Relaxed structures from a DFT study of a regular Al-O bond near the interface of Al2O3 on GaN(0001)

They can include metastable forms and reference structures, such as a clean host or a free molecule. Learned potentials proposed many of the starting structures, and made any amorphous part.

A reaction's end (Al52Ga75H6N75O80), relaxed in r2SCAN:
288
Lattice="11.4785 0 0 -0.4415 11.47 0 -0.3313 -0.3754 23.6772" pbc="T T T"
N 7.871 5.504 0.036
N 0.797 10.1 0.04
N 8.745 2.46 0.102
N 2.528 4.007 0.096
N 10.959 4.793 0.114
N 6.976 8.561 0.144
N 6.544 0.18 0.226
N 0.342 1.693 0.186
N 4.76 6.27 0.151
N 1.692 7.068 0.242
N 3.915 9.377 0.183
N 10.058 7.838 0.277
N 9.16 10.892 0.282
Ga 5.166 1.491 0.673
Ga 2.162 2.196 0.707
Ga 7.363 3.742 0.665
Ga 4.32 4.477 0.742
Ga 2.552 10.632 0.74
Ga 8.304 0.737 0.842
Ga 10.479 3.014 0.753
Ga 1.227 5.25 0.794
Ga 9.586 6.011 0.79
Ga 6.562 6.757 0.757
Ga 3.493 7.58 0.796
Ga 0.351 8.365 0.822
Ga 5.679 9.834 0.815
Ga 10.97 11.345 0.794
Ga 8.695 9.084 0.875
N 5.188 1.443 2.665
N 2.114 2.201 2.675
N 10.506 2.971 2.709
N 7.4 3.727 2.668
N 4.311 4.491 2.706
N 1.231 5.265 2.737
N 9.617 6.017 2.744
N 6.533 6.789 2.72
N 3.441 7.565 2.74
N 2.543 10.625 2.706
N 10.957 11.378 2.737
N 8.289 0.693 2.771
N 0.358 8.334 2.761
N 8.728 9.091 2.8
N 5.652 9.859 2.754
Ga 3.435 0.937 3.341
Ga 5.643 3.216 3.323
Ga 2.552 3.976 3.349
Ga 7.842 5.499 3.341
Ga 4.764 6.273 3.34
Ga 6.511 0.186 3.361
Ga 0.356 1.7 3.354
Ga 8.732 2.484 3.359
Ga 10.945 4.747 3.37
Ga 1.678 7.046 3.378
Ga 10.063 7.804 3.377
Ga 6.957 8.57 3.388
Ga 3.872 9.359 3.357
Ga 0.799 10.115 3.394
Ga 9.182 10.887 3.384
N 6.518 0.175 5.314
N 3.422 0.932 5.304
N 0.351 1.688 5.315
N 8.745 2.46 5.32
N 5.64 3.216 5.287
N 2.54 3.973 5.309
N 10.944 4.736 5.325
N 7.844 5.508 5.294
N 4.755 6.282 5.295
N 1.663 7.037 5.329
N 10.06 7.802 5.332
N 6.958 8.584 5.331
N 3.863 9.355 5.311
N 0.785 10.105 5.342
N 9.186 10.881 5.334
Ga 5.184 1.439 5.945
Ga 7.406 3.725 5.929
Ga 4.311 4.492 5.915
Ga 9.609 6.007 5.933
Ga 6.525 6.788 5.924
Ga 3.434 7.564 5.929
Ga 8.735 9.093 5.944
Ga 11.389 -0.086 5.983
Ga 8.287 0.673 5.955
Ga 2.104 2.196 5.977
Ga 10.513 2.953 5.974
Ga 1.227 5.25 5.963
Ga 0.346 8.318 5.968
Ga 5.627 9.864 5.951
Ga 2.547 10.625 5.971
N -0.08 -0.098 7.945
N 8.289 0.653 7.914
N 5.171 1.433 7.895
N 2.093 2.192 7.946
N 10.527 2.934 7.944
N 7.412 3.716 7.878
N 4.304 4.499 7.862
N 1.218 5.245 7.931
N 9.602 5.989 7.883
N 6.531 6.801 7.868
N 3.426 7.569 7.876
N 0.341 8.308 7.929
N 8.74 9.097 7.891
N 5.615 9.869 7.904
N 2.533 10.625 7.927
Ga 8.74 2.437 8.524
Ga 5.63 3.221 8.482
Ga 7.826 5.507 8.505
Ga 4.758 6.291 8.47
Ga 1.685 7.034 8.528
Ga 10.028 7.777 8.492
Ga 6.961 8.6 8.49
Ga 3.849 9.346 8.549
Ga 6.506 0.185 8.555
Ga 3.42 0.929 8.597
Ga 2.563 3.974 8.551
Ga 10.919 4.735 8.559
Ga 0.788 10.091 8.589
Ga 9.195 10.87 8.574
Ga 0.354 1.652 8.651
N 5.633 3.238 10.402
N 4.76 6.311 10.389
N 9.995 7.731 10.425
N 6.963 8.633 10.424
N 6.486 0.216 10.511
N 8.75 2.431 10.464
N 2.585 3.985 10.518
N 10.893 4.731 10.542
N 7.777 5.501 10.465
N 1.695 7.019 10.499
N 3.828 9.347 10.5
N 9.228 10.864 10.535
N 3.391 0.931 10.561
N 0.799 10.021 10.57
N 0.355 1.603 10.677
Ga 7.393 3.69 11.008
Ga 6.486 6.837 11.046
Ga 0.288 8.212 10.999
Ga 8.735 9.085 11.045
Ga 10.484 2.915 11.133
Ga 4.379 4.545 11.053
Ga 1.227 5.24 11.064
Ga 9.494 5.972 11.141
Ga 3.47 7.547 11.123
Ga 5.618 9.884 11.054
Ga 8.283 0.649 11.168
Ga 5.156 1.513 11.167
Ga 2.541 10.616 11.231
Ga 2.126 2.234 11.253
Ga -0.506 11.221 11.366
H 8.338 0.624 12.704
H 10.474 7.065 12.811
O 6.54 7.305 12.82
O -0.134 7.572 12.805
O 4.893 1.983 12.921
O 7.387 3.412 12.851
O 4.827 4.768 12.865
O 1.15 5.196 12.909
O 3.776 7.345 12.938
O 8.988 8.96 12.887
O 5.32 9.853 12.869
O 1.833 2.628 13.083
O 10.404 3.077 13.058
O 9.1 6.186 13.053
O 2.601 10.913 13.119
O -0.155 10.558 13.198
Al 5.697 3.355 13.653
Al 8.06 7.662 13.659
Al 0.462 3.761 13.796
Al 5.213 8.224 13.816
Al 8.771 2.906 13.859
Al 4.209 10.758 13.928
Al 3.963 5.86 14.052
Al 0.842 6.566 14.101
Al 10.431 9.128 14.059
Al 1.683 -0.089 14.386
Al 2.769 2.699 14.611
O 8.626 1.346 14.742
O -0.343 5.329 14.823
Al 9.288 5.747 14.935
O 2.394 6.197 14.925
O 6.912 8.591 14.853
H 1.216 8.887 14.917
O 5.482 0.4 14.991
O 0.329 0.942 15.049
O 4.021 3.955 15.002
O 9.481 7.624 15.044
O 0.489 8.204 14.959
O 4.196 9.306 14.966
O 5.079 6.776 15.061
O 3.014 1.086 15.217
O 6.563 2.994 15.214
O 8.968 4.006 15.173
O 9.45 10.218 15.222
Al 10.107 0.492 15.363
O 1.234 3.324 15.424
Al 6.969 1.157 15.551
O 7.496 5.912 15.608
O 1.453 10.273 15.698
Al 7.93 9.606 15.935
Al 6.465 7.288 16.132
Al 7.446 4.205 16.294
Al 4.437 0.88 16.46
O 7.246 11.088 16.519
Al 0.575 1.954 16.627
Al -0.199 4.95 16.603
Al 2.332 6.449 16.672
Al 3.978 9.147 16.671
Al 4.378 4.067 16.762
O 10.314 1.3 16.895
O 9.699 5.82 16.917
Al 9.63 7.61 17.048
O 2.525 8.165 17.019
Al 1.047 9.262 17.006
O 7.961 8.254 17.088
O 6.123 1.432 17.161
O 0.733 6.218 17.215
O 3.841 2.459 17.253
O 5.287 8.053 17.341
O 5.958 4.577 17.404
O 10.809 8.923 17.418
O 3.944 10.774 17.435
O -0.179 3.45 17.525
O 3.289 5.252 17.53
O 8.5 3.795 17.759
Al 7.133 0.374 18.046
Al 9.59 2.444 18.021
O 1.511 1.406 18.089
O 1.605 9.906 18.62
Al 9.064 5.342 18.681
O 8.472 1.189 18.753
Al 3.297 2.358 18.934
O 9.718 7.213 18.961
Al 5.074 7.693 19.067
Al 10.289 9.313 19.117
Al 1.53 0.033 19.25
Al 5.904 4.664 19.244
O 5.892 10.802 19.223
O 2.104 3.679 19.341
O 8.684 10.116 19.338
Al 4.061 10.676 19.337
O -0.625 11.027 19.328
Al 0.286 3.448 19.411
Al 2.945 5.312 19.424
O 10.55 2.169 19.541
O 10.688 4.933 19.469
O 4.673 6.037 19.508
O 3.77 8.829 19.471
O 3.394 0.659 19.597
O 1.725 6.646 19.571
Al 9.84 0.487 19.671
O 4.79 3.303 19.672
O 7.561 5.211 19.712
Al 1.963 8.447 19.696
Al -0.159 6.646 19.767
O 6.512 8.105 19.928
Al 7.105 9.707 19.853
O 0.114 8.486 20.07
O 1.569 -0.222 21.171
O 6.725 2.088 21.339
O 0.539 3.612 21.326
O 3.065 5.106 21.328
O 3.974 10.659 21.323
O 9.305 0.622 21.408
O 5.83 4.77 21.527
O 10.794 6.319 21.535
O 2.036 8.696 21.5
O 3.417 2.298 21.582
Al 5.236 2.945 21.558
O 8.965 3.854 21.587
O 7.238 9.772 21.626
Al 3.17 0.483 21.692
Al 7.623 5.138 21.651
O 8.035 6.931 21.722
O 10.034 9.277 21.734
O 4.843 7.664 21.757
Al 0.475 9.626 21.769
Al 8.344 2.132 21.886
Al 2.234 3.635 21.89
Al 10.61 4.527 21.9
Al 6.643 8.079 21.877
Al 4.498 5.908 21.955
Al 3.678 9.032 21.999
Al 9.652 7.53 22.122
Al 8.762 10.48 22.142
H -0.001 1.293 22.842
H 6.246 -0.219 22.881
H 1.349 6.717 22.898
N 3.099 0.519 23.664
N 5.269 2.872 23.653

A reaction's end (Al52Ga75H6N75O80), relaxed in r2SCAN:
288
Lattice="11.4785 0 0 -0.4415 11.47 0 -0.3313 -0.3754 23.6772" pbc="T T T"
N 7.872 5.506 0.037
N 0.796 10.098 0.034
N 8.747 2.462 0.104
N 2.531 4.009 0.081
N 10.96 4.793 0.119
N 6.971 8.563 0.147
N 6.543 0.181 0.227
N 0.341 1.694 0.186
N 4.756 6.272 0.158
N 1.69 7.069 0.246
N 3.913 9.376 0.191
N 10.054 7.84 0.287
N 9.158 10.893 0.281
Ga 5.165 1.492 0.671
Ga 2.161 2.2 0.702
Ga 7.364 3.745 0.667
Ga 4.317 4.478 0.747
Ga 2.548 10.636 0.74
Ga 8.304 0.739 0.845
Ga 10.48 3.016 0.762
Ga 1.229 5.25 0.797
Ga 9.585 6.012 0.799
Ga 6.562 6.757 0.764
Ga 3.489 7.58 0.809
Ga 0.349 8.366 0.829
Ga 5.677 9.836 0.823
Ga 10.968 11.346 0.794
Ga 8.691 9.088 0.881
N 5.184 1.449 2.659
N 2.111 2.208 2.671
N 10.503 2.979 2.714
N 7.396 3.734 2.666
N 4.307 4.496 2.708
N 1.228 5.271 2.738
N 9.614 6.021 2.748
N 6.529 6.793 2.724
N 3.437 7.569 2.746
N 2.539 10.631 2.703
N 10.954 11.382 2.735
N 8.287 0.699 2.771
N 0.355 8.339 2.763
N 8.723 9.097 2.803
N 5.648 9.863 2.758
Ga 3.431 0.943 3.34
Ga 5.64 3.222 3.326
Ga 7.84 5.504 3.349
Ga 4.761 6.279 3.35
Ga 6.507 0.193 3.361
Ga 0.352 1.705 3.355
Ga 8.728 2.492 3.362
Ga 2.547 3.983 3.355
Ga 10.943 4.755 3.38
Ga 1.673 7.051 3.387
Ga 10.059 7.809 3.383
Ga 6.954 8.574 3.397
Ga 3.866 9.364 3.363
Ga 0.795 10.12 3.398
Ga 9.179 10.892 3.39
N 6.511 0.185 5.31
N 3.416 0.939 5.3
N 0.342 1.698 5.313
N 8.738 2.474 5.318
N 5.638 3.226 5.287
N 2.532 3.986 5.314
N 10.939 4.75 5.333
N 7.841 5.517 5.299
N 4.749 6.292 5.303
N 1.656 7.047 5.335
N 10.055 7.811 5.332
N 6.955 8.589 5.337
N 3.855 9.36 5.314
N 0.778 10.112 5.342
N 9.18 10.887 5.337
Ga 5.178 1.45 5.943
Ga 7.402 3.739 5.942
Ga 4.308 4.5 5.918
Ga 9.603 6.024 5.95
Ga 6.522 6.793 5.935
Ga 3.424 7.571 5.944
Ga 5.621 9.872 5.947
Ga 11.385 -0.078 5.987
Ga 8.282 0.686 5.95
Ga 2.097 2.204 5.972
Ga 10.505 2.966 5.976
Ga 1.219 5.265 5.983
Ga 0.337 8.326 5.978
Ga 8.735 9.097 5.956
Ga 2.538 10.633 5.975
N -0.085 -0.086 7.945
N 8.282 0.673 7.9
N 5.162 1.447 7.89
N 2.085 2.203 7.934
N 10.513 2.954 7.939
N 7.407 3.736 7.89
N 4.301 4.506 7.861
N 9.594 6.017 7.895
N 6.525 6.803 7.877
N 3.412 7.576 7.894
N 0.329 8.321 7.931
N 8.74 9.097 7.903
N 5.606 9.879 7.892
N 2.52 10.633 7.927
N 1.207 5.267 7.955
Ga 6.503 0.196 8.535
Ga 8.73 2.452 8.535
Ga 5.628 3.231 8.492
Ga 2.558 3.982 8.539
Ga 7.832 5.524 8.543
Ga 4.75 6.295 8.474
Ga 10.038 7.789 8.55
Ga 6.95 8.608 8.481
Ga 3.843 9.361 8.546
Ga 3.409 0.938 8.588
Ga 0.342 1.674 8.636
Ga 10.893 4.755 8.572
Ga 1.661 7.068 8.568
Ga 0.774 10.09 8.609
Ga 9.181 10.884 8.558
N 5.63 3.243 10.416
N 4.754 6.308 10.395
N 6.938 8.644 10.408
N 6.485 0.227 10.479
N 3.384 0.94 10.549
N 8.737 2.45 10.472
N 2.583 3.987 10.5
N 10.864 4.759 10.545
N 7.803 5.527 10.502
N 10.012 7.761 10.488
N 3.821 9.367 10.498
N 9.2 10.884 10.505
N 0.341 1.643 10.647
N 1.668 7.062 10.552
N 0.778 10.032 10.577
Ga 7.389 3.717 11.043
Ga 1.212 5.246 10.989
Ga 6.486 6.848 11.04
Ga 8.709 9.103 11.017
Ga 5.612 9.908 11.039
Ga 5.16 1.503 11.141
Ga 10.468 2.947 11.14
Ga 4.371 4.543 11.052
Ga 3.468 7.566 11.102
Ga 8.27 0.666 11.164
Ga 2.115 2.24 11.235
Ga 0.269 8.248 11.222
Ga 2.513 10.626 11.214
Ga 9.52 6.034 11.271
Ga -0.535 11.275 11.289
H 8.308 0.601 12.696
O 1.125 5.18 12.816
O 6.543 7.334 12.811
O 4.936 1.808 12.94
O 7.346 3.372 12.869
O 4.801 4.681 12.892
O 3.935 7.362 12.892
O 8.848 9.004 12.863
O 5.328 9.944 12.862
O -0.169 7.824 13.043
O 1.851 2.591 13.08
O 10.408 3.084 13.067
O 8.972 6.114 13.117
O -0.279 10.688 13.11
O 2.548 10.913 13.109
Al 8.069 7.626 13.645
Al 5.644 3.243 13.72
Al 0.491 3.768 13.789
Al 5.3 8.314 13.79
Al 8.754 2.924 13.878
Al 0.941 6.576 13.913
Al 10.324 9.205 13.88
Al 4.2 10.904 13.884
Al 4.067 5.912 13.966
O 1.883 8.168 14.062
H 2.833 8.235 14.237
Al 1.565 -0.168 14.317
Al 2.757 2.545 14.626
H 1.457 8.95 14.597
O 8.635 1.343 14.729
O -0.271 5.349 14.781
O 2.499 5.922 14.842
Al 9.361 5.762 14.886
O 6.925 8.6 14.854
O 4.191 9.372 14.926
O 5.501 0.421 15.049
O 4.149 3.618 15.017
O 0.338 0.911 15.084
O 5.09 6.816 15.074
O 9.58 7.665 15.063
O 6.666 2.972 15.229
O 9.022 4.028 15.186
O 9.422 10.244 15.169
Al 10.104 0.509 15.35
O 2.971 0.892 15.254
O 1.265 3.266 15.412
O 0.928 9.904 15.412
Al 7.003 1.166 15.587
O 7.539 5.938 15.634
Al 7.943 9.627 15.926
Al 6.5 7.297 16.135
Al 7.492 4.223 16.285
Al 4.453 0.854 16.502
Al 2.433 6.413 16.539
O 7.26 11.096 16.545
Al 0.566 1.966 16.633
Al -0.146 5.003 16.572
Al 4.055 9.141 16.645
Al 4.39 3.967 16.756
O 10.291 1.36 16.87
O 9.754 5.839 16.93
O 2.571 8.177 16.863
O 0.788 6.361 17.002
Al 9.64 7.622 16.996
Al 1.044 9.203 16.996
O 7.979 8.273 17.079
O 6.128 1.432 17.203
O 3.818 2.389 17.314
O 5.325 8.058 17.344
O 5.964 4.538 17.382
O 10.819 8.897 17.423
O 3.939 10.74 17.434
O -0.119 3.507 17.521
O 3.292 5.199 17.486
O 8.519 3.823 17.769
Al 9.586 2.463 18.031
Al 7.147 0.377 18.073
O 1.462 1.355 18.07
O 1.607 9.879 18.562
Al 9.085 5.367 18.676
O 8.482 1.203 18.772
Al 3.359 2.354 19.017
O 9.72 7.238 18.986
Al 5.081 7.683 19.067
Al 10.264 9.276 19.119
Al 1.518 0.01 19.228
Al 5.925 4.661 19.214
O 5.888 10.793 19.228
O 8.673 10.118 19.331
Al 4.066 10.652 19.342
O -0.632 10.995 19.327
Al 0.303 3.46 19.398
O 2.13 3.663 19.351
Al 2.948 5.312 19.389
O 3.757 8.806 19.44
O 10.569 2.176 19.527
O 10.71 4.957 19.462
O 4.676 6.023 19.462
O 1.703 6.638 19.509
O 3.391 0.627 19.592
Al 9.856 0.487 19.67
O 4.836 3.295 19.684
O 7.567 5.224 19.705
Al 1.96 8.434 19.696
Al -0.172 6.659 19.805
O 6.51 8.101 19.933
Al 7.104 9.701 19.858
O 0.126 8.495 20.082
O 1.575 -0.249 21.152
O 6.736 2.082 21.348
O 0.542 3.624 21.318
O 3.066 5.121 21.307
O 3.972 10.635 21.316
O 9.321 0.624 21.408
O 3.416 2.295 21.542
O 5.831 4.78 21.535
O 2.042 8.672 21.497
Al 5.258 2.952 21.574
O 8.97 3.858 21.582
O 10.792 6.323 21.554
O 7.237 9.772 21.629
Al 3.168 0.469 21.682
Al 7.624 5.142 21.65
O 8.032 6.933 21.726
O 4.839 7.657 21.749
O 10.026 9.27 21.73
Al 0.473 9.612 21.765
Al 8.356 2.132 21.89
Al 2.239 3.643 21.874
Al 10.613 4.526 21.912
Al 6.64 8.079 21.885
Al 4.495 5.905 21.969
Al 3.676 9.02 22.016
Al 9.642 7.532 22.138
Al 8.763 10.481 22.142
H -0.009 1.297 22.841
H 6.248 -0.221 22.882
H 1.351 6.721 22.902
N 5.266 2.874 23.647
N 3.098 0.521 23.651

A reaction's end (Al52Ga75H6N75O80), relaxed in r2SCAN:
288
Lattice="11.4785 0 0 -0.4415 11.47 0 -0.3313 -0.3754 23.6772" pbc="T T T"
N 2.536 4.004 0.044
N 0.797 10.103 0.026
N 8.756 2.469 0.118
N 10.965 4.795 0.134
N 7.883 5.51 0.051
N 6.971 8.565 0.147
N 6.546 0.186 0.224
N 0.341 1.7 0.185
N 4.759 6.279 0.171
N 1.694 7.073 0.239
N 3.911 9.378 0.19
N 10.059 7.841 0.273
N 9.162 10.899 0.277
Ga 5.164 1.493 0.67
Ga 2.163 2.206 0.691
Ga 7.371 3.753 0.684
Ga 4.313 4.482 0.74
Ga 2.547 10.642 0.736
Ga 8.306 0.743 0.847
Ga 10.486 3.02 0.78
Ga 1.244 5.25 0.787
Ga 9.591 6.021 0.81
Ga 6.567 6.761 0.774
Ga 3.489 7.585 0.816
Ga 0.352 8.371 0.822
Ga 5.678 9.842 0.821
Ga 10.972 11.351 0.792
Ga 8.696 9.091 0.875
N 5.183 1.465 2.657
N 2.11 2.225 2.661
N 10.502 2.995 2.724
N 7.395 3.751 2.677
N 4.305 4.51 2.701
N 1.232 5.283 2.729
N 6.532 6.807 2.731
N 3.437 7.583 2.75
N 2.539 10.647 2.698
N 10.952 11.399 2.734
N 8.285 0.715 2.772
N 9.615 6.038 2.755
N 0.355 8.352 2.758
N 8.724 9.11 2.798
N 5.65 9.878 2.754
Ga 3.428 0.962 3.336
Ga 5.636 3.239 3.331
Ga 6.504 0.208 3.362
Ga 0.354 1.722 3.357
Ga 8.725 2.507 3.372
Ga 2.549 3.998 3.356
Ga 10.946 4.773 3.383
Ga 7.842 5.522 3.364
Ga 4.762 6.292 3.352
Ga 1.673 7.064 3.386
Ga 10.059 7.826 3.387
Ga 6.955 8.59 3.4
Ga 3.869 9.38 3.36
Ga 0.794 10.136 3.392
Ga 9.176 10.906 3.388
N 6.504 0.212 5.31
N 3.412 0.971 5.294
N 0.338 1.731 5.314
N 8.729 2.501 5.327
N 5.629 3.256 5.291
N 2.532 4.013 5.311
N 10.936 4.779 5.332
N 7.841 5.545 5.314
N 4.752 6.313 5.304
N 1.655 7.068 5.332
N 10.051 7.835 5.334
N 6.954 8.615 5.34
N 3.859 9.385 5.308
N 0.774 10.139 5.333
N 9.169 10.912 5.333
Ga 5.173 1.48 5.943
Ga 4.299 4.53 5.934
Ga 6.518 6.823 5.949
Ga 3.426 7.595 5.938
Ga 11.375 -0.047 5.973
Ga 8.272 0.712 5.957
Ga 2.094 2.238 5.977
Ga 10.496 3.001 5.982
Ga 7.391 3.767 5.953
Ga 1.215 5.285 5.987
Ga 9.605 6.049 5.966
Ga 0.335 8.351 5.972
Ga 8.732 9.122 5.96
Ga 5.623 9.9 5.953
Ga 2.54 10.661 5.954
N -0.107 -0.041 7.923
N 8.261 0.708 7.908
N 5.151 1.491 7.889
N 2.078 2.249 7.939
N 10.492 3.006 7.942
N 7.383 3.775 7.902
N 4.285 4.55 7.881
N 1.199 5.29 7.948
N 9.597 6.05 7.918
N 6.522 6.847 7.894
N 3.419 7.606 7.879
N 0.328 8.357 7.921
N 8.74 9.131 7.906
N 5.613 9.919 7.901
N 2.529 10.668 7.898
Ga 8.712 2.49 8.537
Ga 5.602 3.272 8.508
Ga 4.748 6.337 8.499
Ga 1.667 7.084 8.549
Ga 6.958 8.652 8.507
Ga 3.845 9.39 8.53
Ga 6.479 0.242 8.556
Ga 3.399 0.971 8.571
Ga 0.321 1.724 8.613
Ga 2.542 4.029 8.585
Ga 10.905 4.794 8.614
Ga 7.827 5.561 8.55
Ga 10.039 7.829 8.551
Ga 0.775 10.148 8.551
Ga 9.164 10.921 8.559
N 5.585 3.29 10.444
N 4.761 6.362 10.43
N 6.968 8.702 10.439
N 6.426 0.295 10.512
N 3.358 0.967 10.525
N 8.696 2.49 10.467
N 7.796 5.565 10.512
N 1.672 7.078 10.484
N 10.035 7.808 10.51
N 3.837 9.398 10.471
N 0.784 10.131 10.503
N 9.169 10.934 10.504
N 0.295 1.701 10.595
N 2.571 4.026 10.554
N 10.858 4.793 10.602
Ga 7.356 3.754 11.029
Ga 0.328 8.339 11.038
Ga 4.343 4.605 11.09
Ga 6.502 6.905 11.062
Ga 3.441 7.611 11.105
Ga 8.743 9.159 11.087
Ga 5.609 9.95 11.05
Ga -0.113 -0.125 11.228
Ga 8.233 0.714 11.176
Ga 5.072 1.57 11.159
Ga 2.05 2.245 11.222
Ga 10.426 2.979 11.166
Ga 1.179 5.239 11.22
Ga 2.533 10.648 11.172
Ga 9.525 6.063 11.25
H 8.183 0.587 12.703
O 1.024 3.774 12.744
O 7.208 3.356 12.842
O 6.65 7.37 12.832
O 1.394 6.088 12.901
O 3.884 7.558 12.919
O 9.067 9.013 12.918
O 5.398 9.974 12.88
O 4.562 2.08 12.966
O 4.703 4.806 12.959
O 0.326 8.388 13.008
O 1.876 1.495 13.071
O 10.185 2.594 13.051
O 9.119 6.156 13.107
H 1.01 6.977 13.062
O 2.606 10.623 13.085
O -0.336 10.903 13.05
H 1.157 8.807 13.293
Al 0.403 2.397 13.704
Al 8.207 7.67 13.688
Al 5.573 3.373 13.775
Al 5.377 8.351 13.8
Al 8.572 2.846 13.901
Al 4.009 6.121 13.946
Al 4.191 10.756 13.949
Al 10.509 9.426 14.024
Al 1.611 -0.157 14.136
Al 1.266 4.835 14.19
Al 3.112 2.207 14.277
O 8.511 1.288 14.78
O 6.998 8.623 14.847
Al 9.487 5.718 14.851
O 5.42 0.504 14.967
O 0.204 1.054 14.966
O -0.241 5.199 15
O 2.63 5.723 15.002
O 5.128 6.875 15.037
O 4.35 9.371 15.007
O 1.495 3.112 15.094
O 4.197 3.43 15.062
O 8.963 4.032 15.102
O 9.647 7.648 15.071
O 6.695 2.978 15.195
O 0.661 9.86 15.197
O 9.402 10.313 15.244
O 2.97 0.696 15.268
Al 9.999 0.572 15.399
Al 6.909 1.164 15.599
O 7.541 5.959 15.642
Al 7.927 9.655 15.954
Al 6.515 7.316 16.122
Al 7.482 4.257 16.245
Al 4.379 0.833 16.533
Al 0.64 2.03 16.599
Al 2.389 6.436 16.6
O 7.17 11.081 16.566
O 2.541 8.209 16.699
Al 4.064 9.112 16.673
O 10.289 1.513 16.837
Al 4.295 3.925 16.764
Al -0.186 5.121 16.767
Al 0.969 9.185 16.821
O 9.693 5.859 16.973
Al 9.618 7.64 16.954
O 0.755 6.493 17.132
O 7.968 8.291 17.089
O 6.067 1.429 17.203
O 5.912 4.505 17.348
O 3.765 2.358 17.406
O 5.317 8.008 17.362
O 10.767 8.923 17.392
O 0.207 3.575 17.472
O 3.231 5.185 17.548
O 3.958 10.718 17.455
O 8.51 3.837 17.748
O 1.408 1.207 17.935
Al 7.077 0.363 18.08
Al 9.46 2.427 18.055
O 1.568 9.822 18.452
Al 9.06 5.404 18.688
O 8.442 1.158 18.776
O 9.703 7.256 19.017
Al 1.514 -0.045 19.145
Al 5.082 7.659 19.084
Al 10.252 9.258 19.102
Al 3.483 2.349 19.154
Al 5.938 4.655 19.163
O 10.738 4.965 19.347
O 8.667 10.119 19.334
Al 4.06 10.623 19.348
O 5.872 10.786 19.261
O -0.64 10.978 19.332
Al 0.33 3.454 19.362
Al 2.951 5.302 19.422
O 3.736 8.782 19.399
O 10.55 2.198 19.457
O 2.181 3.598 19.455
O 4.692 5.995 19.474
O 1.716 6.622 19.549
O 3.376 0.59 19.575
Al 9.858 0.471 19.666
O 4.939 3.275 19.724
O 7.558 5.22 19.705
Al 1.937 8.431 19.657
Al -0.167 6.658 19.78
O 6.506 8.101 19.944
Al 7.103 9.699 19.866
O 0.124 8.489 20.065
O 1.578 -0.273 21.121
O 0.516 3.621 21.297
O 3.083 5.115 21.321
O 3.969 10.61 21.307
O 9.346 0.631 21.406
O 6.759 2.053 21.378
O 3.444 2.272 21.492
O 10.774 6.291 21.521
O 2.038 8.664 21.475
Al 5.304 2.956 21.614
O 8.975 3.858 21.578
O 5.845 4.78 21.589
O 7.245 9.773 21.635
Al 3.161 0.443 21.665
Al 7.624 5.144 21.669
O 8.027 6.93 21.727
O 4.834 7.653 21.744
O 10.031 9.261 21.726
Al 0.473 9.607 21.749
Al 2.237 3.625 21.818
Al 8.376 2.13 21.911
Al 10.613 4.515 21.942
Al 6.639 8.081 21.89
Al 4.506 5.901 21.987
Al 3.662 9.004 22.018
Al 9.645 7.521 22.12
Al 8.775 10.48 22.138
H -0.018 1.305 22.841
H 6.254 -0.213 22.88
H 1.366 6.728 22.896
N 3.099 0.525 23.636
N 5.272 2.876 23.655
